Relaxed structures: I4/mmm Sr4P2O(101) on R-3c Al2O3(0001)

2 cells of Sr4P2O(101) on 4 of Al2O3(0001), with [010] along [1-210]; the film is strained by −1.0% and −1.2% in the plane and +0.6% along its normal. The learned potential PET-MAD placed the film on the substrate, for up to three pairs of terminations. DFT then relaxed up to 6 Å on each side of the interface, with the rest of the substrate held and the rest of the film rigid, and the same atoms of each slab alone.

The interface (64 Al, 106 O, 20 P and 40 Sr atoms), relaxed in r2SCAN+rVV10:
230
Lattice="4.7491 0 0 0 16.4512 0 0 0 53.76" pbc="T T F"
Al 0.001 2.742 7.393
Al 2.375 6.855 7.393
Al 0.001 10.968 7.393
Al 2.375 15.081 7.393
O 3.249 0.062 7.585
O 0.804 1.268 7.586
O 3.071 2.781 7.585
O 0.875 4.175 7.585
O 3.178 5.381 7.586
O 0.697 6.894 7.585
O 3.249 8.288 7.585
O 0.804 9.494 7.586
O 3.071 11.007 7.585
O 0.875 12.4 7.585
O 3.178 13.606 7.586
O 0.697 15.12 7.585
Al 2.375 1.37 8.468
Al 0 5.483 8.468
Al 2.375 9.595 8.468
Al 0 13.708 8.468
Al 0 0 8.732
Al 2.375 4.112 8.732
Al 0 8.225 8.732
Al 2.375 12.338 8.732
O 1.637 0.089 9.732
O 3.853 1.371 9.733
O 1.634 2.649 9.732
O 4.012 4.202 9.732
O 1.478 5.484 9.733
O 4.009 6.762 9.732
O 1.637 8.315 9.732
O 3.853 9.596 9.733
O 1.634 10.875 9.732
O 4.012 12.427 9.732
O 1.478 13.709 9.733
O 4.009 14.988 9.732
Al 0 2.741 10.607
Al 2.375 6.854 10.607
Al 0 10.967 10.607
Al 2.375 15.079 10.607
Al 2.374 1.371 11.064
Al 0 5.484 11.064
Al 2.374 9.597 11.064
Al 0 13.709 11.064
O 0.727 1.482 11.909
O 3.295 2.742 11.909
O 0.727 4.001 11.909
O 3.102 5.595 11.909
O 0.92 6.855 11.909
O 3.102 8.114 11.909
O 0.727 9.708 11.909
O 3.295 10.967 11.909
O 0.727 12.227 11.909
O 3.102 13.821 11.909
O 0.92 15.08 11.909
O 3.102 16.34 11.909
Al 0 0 12.747
Al 2.375 4.113 12.747
Al 0 8.226 12.747
Al 2.375 12.338 12.747
Al 0 2.742 13.23
Al 2.375 6.855 13.23
Al 0 10.967 13.23
Al 2.375 15.08 13.23
O 1.454 0 14.068
O 4.022 1.26 14.068
O 1.647 2.853 14.068
O 3.829 4.113 14.068
O 1.647 5.372 14.068
O 4.022 6.966 14.068
O 1.454 8.226 14.068
O 4.022 9.485 14.068
O 1.647 11.079 14.068
O 3.829 12.338 14.068
O 1.647 13.598 14.068
O 4.022 15.192 14.068
Al 2.375 1.371 14.906
Al 0 5.484 14.906
Al 2.375 9.596 14.906
Al 0 13.709 14.906
Al 0 0 15.389
Al 2.375 4.113 15.389
Al 0 8.226 15.389
Al 2.375 12.338 15.389
O 3.102 0.111 16.227
O 0.92 1.371 16.227
O 3.102 2.631 16.227
O 0.727 4.224 16.227
O 3.295 5.484 16.227
O 0.727 6.743 16.227
O 3.102 8.337 16.227
O 0.92 9.596 16.227
O 3.102 10.856 16.227
O 0.727 12.45 16.227
O 3.295 13.709 16.227
O 0.727 14.969 16.227
Al 0 2.742 17.065
Al 2.375 6.855 17.065
Al 0 10.967 17.065
Al 2.375 15.08 17.065
Al 2.375 1.371 17.547
Al 0 5.484 17.547
Al 2.375 9.596 17.547
Al 0 13.709 17.547
O 4.022 1.482 18.386
O 1.454 2.742 18.386
O 4.022 4.001 18.386
O 1.647 5.595 18.386
O 3.829 6.855 18.386
O 1.647 8.114 18.386
O 4.022 9.708 18.386
O 1.454 10.967 18.386
O 4.022 12.227 18.386
O 1.647 13.821 18.386
O 3.829 15.08 18.386
O 1.647 16.34 18.386
Al 4.747 0.003 19.222
Al 2.386 4.108 19.217
Al 4.742 8.224 19.223
Al 2.37 12.342 19.218
Al 0.022 2.748 19.696
Al 2.368 6.843 19.711
Al 4.734 10.976 19.701
Al 2.372 15.082 19.709
O 0.766 1.264 20.538
O 3.135 2.851 20.518
O 3.262 8.211 20.545
O 0.71 9.486 20.549
O 3.079 11.072 20.549
O 3.301 16.447 20.541
O 0.926 4.134 20.567
O 3.134 5.388 20.572
O 0.724 6.944 20.583
O 0.877 12.37 20.564
O 3.094 13.615 20.565
O 0.732 15.171 20.578
Al 2.419 1.365 21.44
Al 0.023 5.489 21.549
Al 2.332 9.577 21.453
Al 4.716 13.731 21.538
Al 2.429 4.152 21.803
Al 4.703 8.187 21.839
Al 2.324 12.381 21.811
Al 0.038 16.424 21.835
O 3.923 1.336 22.637
O 1.778 2.696 22.617
O 3.771 9.516 22.646
O 1.624 0.125 22.733
O 4.011 4.172 22.731
O 1.533 8.329 22.744
O 1.573 10.943 22.653
O 3.905 12.453 22.711
O 1.531 5.434 22.791
O 4.013 6.776 22.776
O 1.484 13.684 22.797
O 4.027 15.034 22.76
Al 0.14 2.7 23.106
Al 4.628 10.932 23.114
Al 2.355 6.895 23.37
Al 2.373 15.118 23.363
Sr 2.667 1.688 24.667
Sr 2.127 9.884 24.695
O 0.274 2.601 24.857
Sr 0.025 5.176 24.941
O 4.537 10.831 24.869
Sr 4.74 13.412 24.932
P 2.344 7.022 25.842
P 2.416 15.256 25.832
Sr 0.707 1.268 26.933
Sr 4.095 9.485 26.943
P 3.197 2.914 27.86
P 1.609 11.133 27.865
Sr 3.495 5.788 28.565
Sr 1.311 14.015 28.561
O 1.049 0.1 29.172
O 3.759 8.319 29.17
Sr 3.436 0.274 29.321
Sr 1.371 8.495 29.324
Sr 1.217 2.907 30.1
Sr 3.591 11.133 30.1
P 1.218 5.752 31.002
P 3.592 13.978 31.002
Sr 3.591 7.815 31.605
Sr 1.217 16.041 31.605
P 3.59 1.653 32.212
P 1.216 9.878 32.212
Sr 3.594 4.5 33.112
Sr 1.219 12.726 33.112
Sr 1.217 7.133 33.916
O 3.591 7.136 33.916
O 1.217 15.362 33.916
Sr 3.591 15.359 33.916
Sr 1.217 1.542 34.719
Sr 3.591 9.768 34.719
P 1.218 4.388 35.621
P 3.592 12.613 35.621
Sr 3.591 6.451 36.225
Sr 1.217 14.676 36.225
P 3.59 0.288 36.831
P 1.216 8.514 36.831
Sr 3.594 3.136 37.731
Sr 1.219 11.361 37.731
Sr 1.217 5.769 38.535
O 3.591 5.772 38.536
O 1.217 13.997 38.536
Sr 3.591 13.995 38.535
Sr 1.217 0.178 39.339
Sr 3.591 8.404 39.339
P 1.218 3.023 40.241
P 3.592 11.249 40.241
Sr 3.591 5.086 40.844
Sr 1.217 13.312 40.844
P 1.216 7.149 41.451
P 3.59 15.375 41.451
Sr 3.593 1.85 42.394
Sr 1.219 10.075 42.394
Sr 1.219 4.388 43.16
O 3.593 4.361 43.218
O 1.218 12.587 43.218
Sr 3.593 12.613 43.16
Sr 3.589 7.101 43.746
Sr 1.214 15.326 43.746
P 1.205 1.752 44.919
P 3.58 9.977 44.919
Sr 3.598 4.134 45.722
P 1.217 6.016 45.655
Sr 1.223 12.36 45.722
P 3.591 14.242 45.655
Sr 3.577 0.475 46.386
Sr 1.203 8.7 46.386

The strained slab of I4/mmm Sr4P2O(101) alone (10 O, 20 P and 40 Sr atoms), relaxed in r2SCAN+rVV10:
70
Lattice="4.7491 0 0 0 16.4512 0 0 0 35.84" pbc="T T F"
Sr 3.592 1.411 7.07
Sr 1.218 9.637 7.07
O 1.217 2.054 7.176
O 3.592 10.28 7.176
Sr 1.217 4.155 8.372
Sr 3.592 12.381 8.372
P 1.218 7.1 8.985
P 3.593 15.326 8.985
Sr 1.219 0.753 9.293
Sr 3.593 8.979 9.293
P 3.592 3.004 10.004
P 1.217 11.229 10.004
Sr 3.593 5.903 11.004
Sr 1.218 14.128 11.004
O 1.219 0.338 11.709
Sr 3.593 0.347 11.715
Sr 1.219 8.572 11.715
O 3.593 8.564 11.709
Sr 1.22 2.935 12.513
Sr 3.594 11.161 12.513
P 1.22 5.78 13.415
P 3.595 14.006 13.415
Sr 3.594 7.844 14.019
Sr 1.22 16.069 14.019
P 3.593 1.681 14.625
P 1.219 9.907 14.625
Sr 3.596 4.528 15.525
Sr 1.222 12.754 15.525
Sr 1.22 7.162 16.329
O 3.594 7.165 16.329
O 1.22 15.39 16.329
Sr 3.594 15.387 16.329
Sr 1.22 1.571 17.133
Sr 3.594 9.796 17.133
P 1.22 4.416 18.035
P 3.595 12.642 18.035
Sr 3.594 6.479 18.638
Sr 1.22 14.705 18.638
P 3.593 0.317 19.245
P 1.219 8.542 19.245
Sr 3.596 3.164 20.145
Sr 1.222 11.389 20.145
Sr 1.22 5.797 20.949
O 3.594 5.8 20.949
O 1.22 14.026 20.949
Sr 3.594 14.023 20.949
Sr 1.22 0.206 21.753
Sr 3.594 8.432 21.753
P 1.22 3.051 22.654
P 3.595 11.277 22.654
Sr 3.594 5.115 23.258
Sr 1.22 13.34 23.258
P 1.219 7.178 23.864
P 3.593 15.403 23.864
Sr 3.596 1.878 24.808
Sr 1.222 10.103 24.808
Sr 1.222 4.416 25.573
O 3.595 4.389 25.632
O 1.221 12.615 25.632
Sr 3.596 12.642 25.573
Sr 3.592 7.129 26.159
Sr 1.217 15.355 26.159
P 1.208 1.78 27.332
P 3.583 10.006 27.332
Sr 3.6 4.162 28.135
P 1.22 6.045 28.069
Sr 1.226 12.388 28.135
P 3.594 14.27 28.069
Sr 3.58 0.503 28.799
Sr 1.206 8.729 28.799

The interface (64 Al, 106 O, 20 P and 40 Sr atoms), relaxed in r2SCAN+rVV10:
230
Lattice="4.7491 0 0 0 16.4512 0 0 0 53.76" pbc="T T F"
Al 0.001 2.742 7.248
Al 2.375 6.855 7.248
Al 0.001 10.968 7.248
Al 2.375 15.081 7.248
O 3.249 0.062 7.441
O 0.804 1.268 7.441
O 3.071 2.781 7.44
O 0.875 4.175 7.441
O 3.178 5.381 7.441
O 0.697 6.894 7.44
O 3.249 8.288 7.441
O 0.804 9.494 7.441
O 3.071 11.007 7.44
O 0.875 12.4 7.441
O 3.178 13.606 7.441
O 0.697 15.12 7.44
Al 2.375 1.37 8.323
Al 0 5.483 8.323
Al 2.375 9.595 8.323
Al 0 13.708 8.323
Al 0 0 8.587
Al 2.375 4.112 8.587
Al 0 8.225 8.587
Al 2.375 12.338 8.587
O 1.637 0.089 9.587
O 3.853 1.371 9.588
O 1.634 2.649 9.587
O 4.012 4.202 9.587
O 1.478 5.484 9.588
O 4.009 6.762 9.587
O 1.637 8.315 9.587
O 3.853 9.596 9.588
O 1.634 10.875 9.587
O 4.012 12.427 9.587
O 1.478 13.709 9.588
O 4.009 14.988 9.587
Al 0 2.741 10.462
Al 2.375 6.854 10.462
Al 0 10.967 10.462
Al 2.375 15.079 10.462
Al 2.374 1.371 10.919
Al 0 5.484 10.919
Al 2.374 9.597 10.919
Al 0 13.709 10.919
O 0.727 1.482 11.764
O 3.295 2.742 11.764
O 0.727 4.001 11.764
O 3.102 5.595 11.764
O 0.92 6.855 11.764
O 3.102 8.114 11.764
O 0.727 9.708 11.764
O 3.295 10.967 11.764
O 0.727 12.227 11.764
O 3.102 13.821 11.764
O 0.92 15.08 11.764
O 3.102 16.34 11.764
Al 0 0 12.602
Al 2.375 4.113 12.602
Al 0 8.226 12.602
Al 2.375 12.338 12.602
Al 0 2.742 13.085
Al 2.375 6.855 13.085
Al 0 10.967 13.085
Al 2.375 15.08 13.085
O 1.454 0 13.923
O 4.022 1.26 13.923
O 1.647 2.853 13.923
O 3.829 4.113 13.923
O 1.647 5.372 13.923
O 4.022 6.966 13.923
O 1.454 8.226 13.923
O 4.022 9.485 13.923
O 1.647 11.079 13.923
O 3.829 12.338 13.923
O 1.647 13.598 13.923
O 4.022 15.192 13.923
Al 2.375 1.371 14.761
Al 0 5.484 14.761
Al 2.375 9.596 14.761
Al 0 13.709 14.761
Al 0 0 15.244
Al 2.375 4.113 15.244
Al 0 8.226 15.244
Al 2.375 12.338 15.244
O 3.102 0.111 16.082
O 0.92 1.371 16.082
O 3.102 2.631 16.082
O 0.727 4.224 16.082
O 3.295 5.484 16.082
O 0.727 6.743 16.082
O 3.102 8.337 16.082
O 0.92 9.596 16.082
O 3.102 10.856 16.082
O 0.727 12.45 16.082
O 3.295 13.709 16.082
O 0.727 14.969 16.082
Al 0 2.742 16.92
Al 2.375 6.855 16.92
Al 0 10.967 16.92
Al 2.375 15.08 16.92
Al 2.375 1.371 17.402
Al 0 5.484 17.402
Al 2.375 9.596 17.402
Al 0 13.709 17.402
O 4.022 1.482 18.241
O 1.454 2.742 18.241
O 4.022 4.001 18.241
O 1.647 5.595 18.241
O 3.829 6.855 18.241
O 1.647 8.114 18.241
O 4.022 9.708 18.241
O 1.454 10.967 18.241
O 4.022 12.227 18.241
O 1.647 13.821 18.241
O 3.829 15.08 18.241
O 1.647 16.34 18.241
Al 0.007 0.012 19.096
Al 2.378 4.095 19.099
Al 4.726 8.184 19.097
Al 2.381 12.387 19.092
Al 0.005 10.97 19.428
Al 0.005 2.737 19.582
Al 2.356 6.823 19.587
Al 2.392 15.119 19.575
O 3.312 0.02 20.403
O 0.768 1.262 20.411
O 3.105 2.84 20.415
O 0.901 4.118 20.418
O 3.112 5.37 20.426
O 0.694 6.981 20.423
O 3.263 8.233 20.402
O 3.108 13.583 20.386
O 0.749 15.169 20.385
O 0.701 9.63 20.5
O 3.218 11.04 20.497
O 0.883 12.283 20.454
Al 2.412 1.369 21.387
Al 4.721 5.434 21.419
Al 2.363 9.538 21.432
Al 0.019 13.783 21.391
Al 0.054 0.022 21.71
Al 2.363 4.102 21.714
Al 2.402 12.401 21.737
Al 4.661 8.13 21.76
Al 4.725 10.924 21.975
O 1.523 8.327 22.537
O 1.635 10.959 22.549
O 4.01 12.423 22.541
O 4.072 15.031 22.501
O 1.653 0.075 22.569
O 3.927 1.347 22.584
O 1.687 2.672 22.587
O 3.955 4.152 22.618
O 1.453 5.433 22.562
O 3.914 6.755 22.621
O 3.844 9.536 22.567
O 1.537 13.706 22.566
Al 0.067 2.725 23.225
Al 2.221 6.871 23.214
Al 2.471 15.084 23.189
Sr 2.517 1.356 24.687
Sr 0.278 13.224 24.744
Sr 4.337 5.389 24.798
Sr 1.878 9.814 24.758
P 1.923 6.979 25.507
P 2.751 15.011 25.473
P 0.154 2.654 25.73
P 4.161 10.753 26.41
Sr 0.677 16.04 27.423
Sr 3.886 7.994 27.565
Sr 1.412 5.091 27.728
Sr 3.329 13.282 27.834
O 3.789 5.256 28.075
O 0.924 13.69 28.055
Sr 1.123 10.966 28.922
Sr 3.728 2.813 29
P 1.323 8.052 29.796
P 3.445 16.367 29.782
Sr 3.586 5.98 30.323
Sr 1.212 14.206 30.323
P 1.211 3.917 30.929
P 3.585 12.143 30.929
Sr 1.214 1.07 31.829
Sr 3.589 9.295 31.829
Sr 1.212 6.662 32.633
O 3.587 6.659 32.634
O 1.212 14.885 32.634
Sr 3.587 14.888 32.633
Sr 3.586 4.027 33.437
Sr 1.212 12.253 33.437
P 3.587 1.182 34.339
P 1.213 9.408 34.339
Sr 3.586 7.345 34.943
Sr 1.212 15.57 34.943
P 1.211 5.281 35.549
P 3.585 13.507 35.549
Sr 1.214 2.434 36.449
Sr 3.589 10.66 36.449
Sr 1.212 8.027 37.253
O 3.587 8.024 37.253
O 1.212 16.249 37.253
Sr 3.587 16.252 37.253
Sr 3.586 5.392 38.057
Sr 1.212 13.617 38.057
P 3.587 2.546 38.958
P 1.213 10.772 38.958
Sr 1.212 0.483 39.562
Sr 3.586 8.709 39.562
P 1.211 6.646 40.168
P 3.585 14.871 40.168
Sr 1.214 3.799 41.069
Sr 3.589 12.024 41.069
O 1.213 1.228 41.855
Sr 3.587 1.21 41.856
Sr 1.212 9.436 41.856
O 3.587 9.454 41.855
Sr 3.587 6.76 42.584
Sr 1.212 14.985 42.584
P 3.583 3.879 43.586
P 1.209 12.105 43.586
Sr 1.212 1.617 44.28
Sr 3.587 9.843 44.28
P 1.208 7.954 44.583
P 3.583 16.179 44.583
Sr 1.211 5.001 45.246
Sr 3.585 13.227 45.246
O 1.209 2.882 46.38
O 3.584 11.107 46.38
Sr 3.585 2.247 46.539
Sr 1.21 10.473 46.539

The strained slab of I4/mmm Sr4P2O(101) alone (10 O, 20 P and 40 Sr atoms), relaxed in r2SCAN+rVV10:
70
Lattice="4.7491 0 0 0 16.4512 0 0 0 35.84" pbc="T T F"
Sr 3.577 1.389 7.077
Sr 1.202 9.614 7.077
Sr 3.584 5.046 7.734
Sr 1.211 13.273 7.732
P 1.208 6.925 7.788
P 3.583 15.15 7.788
P 1.202 2.659 8.515
P 3.577 10.885 8.515
Sr 3.581 7.995 9.699
Sr 1.206 16.22 9.7
O 3.583 5.289 10.198
O 1.209 13.517 10.198
Sr 1.208 5.278 10.266
Sr 3.583 13.502 10.264
Sr 3.584 2.737 11.058
Sr 1.21 10.963 11.059
P 1.209 8.065 12.045
P 3.583 16.29 12.045
Sr 3.584 5.964 12.572
Sr 1.209 14.19 12.572
P 1.208 3.901 13.178
P 3.583 12.127 13.178
Sr 1.211 1.054 14.078
Sr 3.586 9.279 14.078
Sr 1.209 6.646 14.882
O 3.584 6.643 14.883
O 1.209 14.869 14.883
Sr 3.584 14.872 14.882
Sr 3.584 4.011 15.686
Sr 1.209 12.237 15.686
P 3.585 1.166 16.588
P 1.21 9.392 16.588
Sr 3.584 7.329 17.191
Sr 1.209 15.554 17.191
P 1.208 5.265 17.798
P 3.583 13.491 17.798
Sr 1.211 2.418 18.698
Sr 3.586 10.644 18.698
Sr 1.209 8.011 19.502
O 3.584 8.008 19.502
O 1.209 16.233 19.502
Sr 3.584 16.236 19.502
Sr 3.584 5.376 20.305
Sr 1.209 13.601 20.305
P 3.585 2.53 21.207
P 1.21 10.756 21.207
Sr 1.209 0.467 21.811
Sr 3.584 8.693 21.811
P 1.208 6.63 22.417
P 3.583 14.855 22.417
Sr 1.211 3.783 23.317
Sr 3.586 12.008 23.317
O 1.21 1.212 24.104
Sr 3.584 1.194 24.105
Sr 1.21 9.42 24.105
O 3.585 9.438 24.104
Sr 3.584 6.744 24.833
Sr 1.21 14.969 24.833
P 3.58 3.863 25.834
P 1.206 12.089 25.834
Sr 1.209 1.601 26.529
Sr 3.584 9.827 26.529
P 1.206 7.938 26.832
P 3.58 16.163 26.832
Sr 1.208 4.985 27.495
Sr 3.582 13.211 27.495
O 1.206 2.866 28.629
O 3.581 11.091 28.629
Sr 3.582 2.231 28.788
Sr 1.207 10.457 28.788
